Relaxed structures from a DFT study of gaseous GeCl2(OH); name: dichloro(hydroxo)germanium

They can include metastable forms and fragments. An ion may have rearranged or come apart. Learned potentials proposed many of the starting structures.

The neutral form of GeCl2(OH) (2 Cl, 1 Ge, 1 H and 1 O atoms, doublet), relaxed in ωB97X-D3(BJ):
5
pbc="F F F"
Ge -0.487 -0.446 0.208
Cl -1.569 1.354 -0.291
Cl 0.024 -0.433 2.286
O 1.057 -0.416 -0.655
H 0.976 -0.059 -1.547

The cation of GeCl2(OH) (2 Cl, 1 Ge, 1 H and 1 O atoms, charge +1, singlet), relaxed in ωB97X-D3(BJ):
5
pbc="F F F"
Ge -0.176 0.051 0.362
Cl -1.326 1.692 -0.029
Cl -0.145 -0.834 2.19
O 0.82 -0.651 -0.818
H 0.827 -0.257 -1.704

The anion of GeCl2(OH) (2 Cl, 1 Ge, 1 H and 1 O atoms, charge -1, singlet), relaxed in ωB97X-D3(BJ):
5
pbc="F F F"
Ge -0.702 -0.799 0.062
Cl -1.593 1.284 -0.502
Cl 0.208 -0.078 2.088
O 0.836 -0.629 -0.912
H 1.252 0.221 -0.736
